Relaxed structures: P21/c Ca3WO6(010) on P42/mnm SnO2(100)

1 cell of Ca3WO6(010) on 3 of SnO2(100), with [100] along [01-1]; the film is strained by +4.7% and −0.7% in the plane and −1.3% along its normal. The learned potential PET-MAD placed the film on the substrate, for up to three pairs of terminations. DFT then relaxed up to 6 Å on each side of the interface, with the rest of the substrate held and the rest of the film rigid, and the same atoms of each slab alone.

The interface (21 Ca, 90 O, 24 Sn and 7 W atoms), relaxed in r2SCAN+rVV10:
142
Lattice="3.2048 4.7519 0 -6.4097 4.7519 0 0 0 51.84" pbc="T T F"
O -0.001 1.725 6.64
O -3.206 6.477 6.64
O -0.001 6.477 6.64
Sn -1.603 2.321 7.675
Sn -4.808 7.073 7.675
Sn -1.603 7.073 7.675
O -3.205 3.425 8.534
O 0 3.425 8.534
O -3.205 8.177 8.534
O -4.809 5.725 9.192
O -1.604 5.725 9.192
O 1.601 5.725 9.192
Sn -0.001 0.005 10.076
Sn -3.206 4.757 10.076
Sn -0.001 4.757 10.076
O -4.809 3.822 10.984
O -1.604 3.822 10.984
O 1.601 3.822 10.984
O 0 1.451 11.536
O -3.205 6.203 11.536
O 0 6.203 11.536
Sn -1.602 2.376 12.448
Sn 1.602 2.376 12.448
Sn -1.602 7.128 12.448
O -3.205 3.299 13.372
O 0 3.3 13.372
O -3.205 8.052 13.372
O -4.807 5.676 13.901
O -1.602 5.676 13.901
O 1.602 5.676 13.901
Sn 0 0 14.824
Sn -3.205 4.752 14.824
Sn 0 4.752 14.824
O -4.807 3.828 15.748
O -1.602 3.828 15.748
O 1.602 3.828 15.748
O 0 1.452 16.277
O -3.205 6.204 16.277
O 0 6.204 16.277
Sn -1.602 2.376 17.2
Sn 1.602 2.376 17.2
Sn -1.602 7.128 17.2
O -3.205 3.299 18.124
O 0 3.3 18.124
O -3.205 8.052 18.124
O -4.807 5.676 18.653
O -1.602 5.676 18.653
O 1.602 5.676 18.653
Sn 0 0 19.576
Sn -3.205 4.752 19.576
Sn 0 4.752 19.576
O -4.811 3.827 20.486
O -1.598 3.826 20.494
O 1.601 3.814 20.477
O -3.198 6.187 21.048
O 0.008 6.21 21.024
O -0.016 1.423 21.058
Sn 1.601 2.375 21.924
Sn -1.59 7.134 21.943
Sn -1.615 2.39 21.969
O 0.013 3.307 22.838
O -3.219 3.377 22.817
O -3.205 8.08 22.831
O 1.541 5.66 23.418
O -4.807 5.815 23.49
O -1.545 5.765 23.458
Sn -3.162 4.772 24.335
Sn 3.188 4.761 24.256
Sn -0.022 4.678 24.355
O -1.593 3.662 25.095
O -4.849 4.003 25.262
O 1.644 3.828 25.389
O -0.463 1.325 25.893
O -2.901 5.784 26.048
O 0.026 5.71 26.312
Ca -4.819 6.475 26.779
Ca -1.625 7.36 26.922
W 1.711 5.154 27.161
Ca -1.58 4.085 27.267
O -3.102 9.13 27.689
O 0.777 3.672 27.916
O -1.597 1.685 28.49
O -3.146 6.412 28.568
O -3.744 3.642 28.914
O -1.334 4.7 29.614
Ca -2.98 8.501 29.836
Ca 0.036 2.82 29.921
W -3.182 5.159 29.949
O -5.019 5.684 30.298
Ca 0.012 6.466 30.301
O -2.58 6.627 31.089
O 1.546 4.058 31.19
O -3.257 4.04 31.56
O -0.973 1.916 31.833
O -0.18 5.647 32.522
Ca -4.777 6.381 32.52
W 1.646 5.115 32.822
Ca -1.557 7.493 32.824
Ca -1.544 3.849 33.127
O -6.141 4.582 33.12
O 1.06 3.566 33.815
O -3.067 6.201 34.09
O -1.463 1.442 34.426
O -3.747 3.567 34.699
O -1.335 4.58 35.39
Ca -3.147 8.603 35.386
Ca 0.045 2.737 35.69
W -3.16 5.117 35.691
O -4.986 5.649 35.992
Ca 0.027 6.382 35.994
O -2.57 6.666 36.681
O 1.553 4.033 36.955
O -3.257 4.04 37.297
O -0.973 1.916 37.569
O -0.18 5.647 38.259
Ca -4.777 6.381 38.257
W 1.646 5.115 38.558
Ca -1.557 7.493 38.56
Ca -1.544 3.849 38.863
O -6.141 4.582 38.856
O 1.06 3.566 39.552
O -3.067 6.201 39.826
O -1.463 1.442 40.163
O -3.754 3.608 40.37
Ca -2.987 8.529 41.031
O -1.317 4.537 41.163
Ca 0.036 2.657 41.449
W -3.148 5.116 41.467
Ca -0.086 6.474 41.661
O -4.954 5.648 41.801
O 1.638 4.086 42.428
O -2.464 6.646 42.398
O -3.264 3.942 42.948
O -0.79 1.954 43.576
W 1.734 4.955 43.998
O 0.031 5.859 43.95
Ca -4.734 6.242 44.274
Ca -1.465 4.156 44.454
Ca -1.631 7.405 44.478
O -2.978 9.275 44.622
O 0.936 3.743 45.094
O -2.807 5.736 45.194

The strained slab of P21/c Ca3WO6(010) alone (21 Ca, 42 O and 7 W atoms), relaxed in r2SCAN+rVV10:
70
Lattice="3.2048 4.7519 0 -6.4097 4.7519 0 0 0 33.6" pbc="T T F"
O -3.51 4.489 7.314
O -0.833 1.746 7.404
O -0.13 5.705 7.879
Ca -4.848 6.076 8.026
Ca -1.478 7.577 8.012
Ca -1.59 3.989 8.233
W 1.571 5.283 8.496
O -3.135 9.127 8.529
O 0.897 3.53 8.934
O -3.047 6.29 9.543
O -1.538 1.396 10.066
O -3.841 3.576 10.095
O -1.359 4.584 10.699
Ca -3.025 8.5 10.82
W -3.168 5.117 11.026
Ca 0.059 2.822 11.05
O -5 5.689 11.319
Ca -0.121 6.461 11.461
O -2.554 6.623 12.117
O 1.575 4.007 12.333
O -3.256 4.04 12.671
O -0.972 1.916 12.943
O -0.179 5.647 13.633
Ca -4.777 6.381 13.63
W 1.647 5.115 13.932
Ca -1.556 7.493 13.934
Ca -1.544 3.849 14.237
O -6.14 4.582 14.23
O 1.061 3.566 14.925
O -3.066 6.201 15.2
O -1.462 1.442 15.537
O -3.746 3.566 15.81
O -1.335 4.58 16.501
Ca -3.146 8.603 16.497
Ca 0.046 2.737 16.801
W -3.159 5.117 16.802
O -4.986 5.649 17.102
Ca 0.028 6.382 17.104
O -2.569 6.666 17.792
O 1.553 4.033 18.066
O -3.256 4.04 18.407
O -0.972 1.916 18.68
O -0.179 5.647 19.369
Ca -4.777 6.381 19.367
W 1.647 5.115 19.669
Ca -1.556 7.493 19.671
Ca -1.544 3.849 19.974
O -6.14 4.582 19.967
O 1.061 3.566 20.662
O -3.066 6.201 20.937
O -1.462 1.442 21.273
O -3.753 3.608 21.48
Ca -2.987 8.529 22.141
O -1.316 4.537 22.274
Ca 0.037 2.657 22.559
W -3.147 5.116 22.577
Ca -0.085 6.474 22.772
O -4.953 5.648 22.911
O 1.639 4.086 23.539
O -2.464 6.646 23.509
O -3.263 3.942 24.058
O -0.789 1.954 24.686
W 1.735 4.955 25.108
O 0.031 5.859 25.061
Ca -4.733 6.242 25.384
Ca -1.465 4.156 25.564
Ca -1.631 7.405 25.588
O -2.977 9.275 25.732
O 0.937 3.743 26.205
O -2.807 5.736 26.305

The interface (21 Ca, 90 O, 24 Sn and 7 W atoms), relaxed in r2SCAN+rVV10:
142
Lattice="3.2048 4.7519 0 -6.4097 4.7519 0 0 0 53.76" pbc="T T F"
O -0.001 1.725 7.127
O -3.206 6.477 7.127
O -0.001 6.477 7.127
Sn -1.603 2.321 8.161
Sn -4.808 7.073 8.161
Sn -1.603 7.073 8.161
O -3.205 3.425 9.02
O 0 3.425 9.02
O -3.205 8.177 9.02
O -4.809 5.725 9.678
O -1.604 5.725 9.678
O 1.601 5.725 9.678
Sn -0.001 0.005 10.563
Sn -3.206 4.757 10.563
Sn -0.001 4.757 10.563
O -4.809 3.822 11.47
O -1.604 3.822 11.47
O 1.601 3.822 11.47
O 0 1.451 12.022
O -3.205 6.203 12.022
O 0 6.203 12.022
Sn -1.602 2.376 12.935
Sn 1.602 2.376 12.935
Sn -1.602 7.128 12.935
O -3.205 3.299 13.858
O 0 3.3 13.858
O -3.205 8.052 13.858
O -4.807 5.676 14.387
O -1.602 5.676 14.387
O 1.602 5.676 14.387
Sn 0 0 15.311
Sn -3.205 4.752 15.311
Sn 0 4.752 15.311
O -4.807 3.828 16.234
O -1.602 3.828 16.234
O 1.602 3.828 16.234
O 0 1.452 16.763
O -3.205 6.204 16.763
O 0 6.204 16.763
Sn -1.602 2.376 17.686
Sn 1.602 2.376 17.686
Sn -1.602 7.128 17.686
O -3.205 3.299 18.61
O 0 3.3 18.61
O -3.205 8.052 18.61
O -4.807 5.676 19.139
O -1.602 5.676 19.139
O 1.602 5.676 19.139
Sn 0 0 20.062
Sn -3.205 4.752 20.062
Sn 0 4.752 20.062
O -1.608 3.814 20.95
O -4.798 3.821 20.964
O 1.61 3.83 20.98
O 0.026 1.438 21.536
O -3.206 6.207 21.528
O 0.007 6.181 21.546
Sn -1.581 2.382 22.412
Sn -1.596 7.151 22.424
Sn 1.615 2.404 22.472
O -0.018 3.409 23.247
O -3.175 3.318 23.339
O -3.163 8.118 23.327
O -1.629 5.71 23.887
O -4.78 5.775 23.986
O 1.679 5.846 24.01
Sn 0.039 4.814 24.726
Sn -3.174 4.744 24.806
Sn -3.16 9.459 24.887
O 1.503 3.699 25.498
O -4.658 3.851 25.755
O -1.519 4.071 25.938
O -0.256 6.281 26.254
O -0.058 0.666 26.763
O -3.034 6.12 26.89
Ca -1.481 2.182 27.365
Ca 1.956 3.364 27.573
W -1.333 5.647 27.634
Ca -4.616 4.668 27.876
O 0.34 4.941 28.242
O -2.137 4.179 28.514
O -1.344 7.003 28.905
O 0.481 2.133 29.016
O -3.473 8.959 29.56
O -4.236 5.254 30.243
Ca 0.511 4.378 30.374
W 0.335 1.01 30.516
Ca -2.888 3.412 30.486
O -1.497 1.577 30.811
Ca -2.889 7.042 30.85
O 0.907 2.499 31.623
O -1.367 4.68 31.747
O -6.172 4.651 32.122
O -0.683 7.279 32.395
Ca -1.282 2.24 33.082
O -3.094 6.258 33.084
Ca 1.938 3.352 33.385
W -1.268 5.726 33.383
Ca -4.459 4.46 33.688
O 0.559 5.193 33.681
O -1.854 4.177 34.377
O 0.428 2.06 34.651
O -1.173 6.805 34.988
O -3.456 8.93 35.261
Ca 0.348 4.462 35.948
O -4.25 5.191 35.952
W 0.335 0.976 36.253
Ca -2.869 3.349 36.252
O -1.491 1.508 36.553
Ca -2.887 6.993 36.556
O 0.925 2.526 37.243
O -1.362 4.644 37.517
O -6.172 4.651 37.859
O -0.683 7.279 38.131
Ca -1.282 2.24 38.819
O -3.094 6.258 38.82
Ca 1.938 3.352 39.122
W -1.268 5.726 39.12
Ca -4.459 4.46 39.425
O 0.559 5.193 39.418
O -1.854 4.177 40.113
O 0.428 2.06 40.388
O -1.173 6.805 40.725
O -3.454 8.911 41.113
Ca 0.208 4.526 41.738
O -4.296 5.207 41.708
Ca -2.913 3.357 41.907
W 0.301 0.994 41.996
O -1.538 1.5 42.209
Ca -2.74 6.775 42.36
O 0.758 2.618 43.035
O -1.574 4.689 43.194
O -0.696 7.233 43.701
O -6.146 4.87 43.767
Ca -1.475 2.386 44.352
O -3.181 6.373 44.6
Ca 1.965 3.514 44.672
Ca -4.136 4.317 44.97
W -1.267 5.783 45.012
O 0.558 5.255 45.058
O -1.915 4.23 45.756
O -1.251 7.061 46.253

The strained slab of P21/c Ca3WO6(010) alone (21 Ca, 42 O and 7 W atoms), relaxed in r2SCAN+rVV10:
70
Lattice="3.2048 4.7519 0 -6.4097 4.7519 0 0 0 33.6" pbc="T T F"
O -0.636 5.16 6.811
O -3.162 3.225 7.314
O -2.437 6.955 8.026
Ca -0.949 3.141 8.084
W -0.617 6.428 8.063
Ca 2.56 3.953 8.361
O 1.297 5.841 8.476
Ca -3.612 5.064 8.71
O 1.067 2.589 9.278
O -1.18 4.973 9.366
O -3.519 2.772 9.877
O -5.853 4.848 10.01
Ca 0.864 5.432 10.705
O -3.549 5.944 10.85
W 1.024 1.71 11.055
Ca -2.174 4.099 11.156
O -0.785 2.253 11.346
Ca -2.113 7.7 11.313
O 1.591 3.301 11.921
O -0.701 5.374 12.368
O -5.52 5.397 12.664
O -3.236 3.273 12.936
Ca -0.631 2.986 13.624
O -2.443 7.004 13.626
Ca 2.59 4.098 13.927
W -0.617 6.472 13.925
Ca -3.807 5.206 14.23
O 1.21 5.939 14.223
O -1.203 4.923 14.918
O 1.08 2.806 15.193
O -3.726 2.799 15.53
O -6.01 4.924 15.803
Ca 1 5.208 16.49
O -3.598 5.937 16.494
W 0.987 1.722 16.795
Ca -2.218 4.095 16.794
O -0.84 2.254 17.095
Ca -2.236 7.739 17.097
O 1.577 3.272 17.785
O -0.71 5.39 18.059
O -5.52 5.397 18.4
O -3.236 3.273 18.673
Ca -0.631 2.986 19.36
O -2.443 7.004 19.362
Ca 2.59 4.098 19.664
W -0.617 6.472 19.662
Ca -3.807 5.206 19.967
O 1.21 5.939 19.96
O -1.203 4.923 20.655
O 1.08 2.806 20.93
O -3.726 2.799 21.267
O -6.007 4.905 21.655
O -3.644 5.953 22.25
Ca 0.859 5.272 22.28
Ca -2.261 4.103 22.448
W 0.952 1.74 22.538
O -0.887 2.246 22.751
Ca -2.088 7.521 22.902
O 1.409 3.363 23.577
O -0.922 5.435 23.735
O -3.249 3.227 24.242
O -5.494 5.616 24.309
Ca -0.824 3.132 24.893
O -2.53 7.119 25.141
Ca 2.617 4.26 25.214
Ca -3.484 5.063 25.511
O 1.21 6.001 25.6
W -0.615 6.529 25.554
O -1.264 4.976 26.298
O -3.804 3.055 26.795
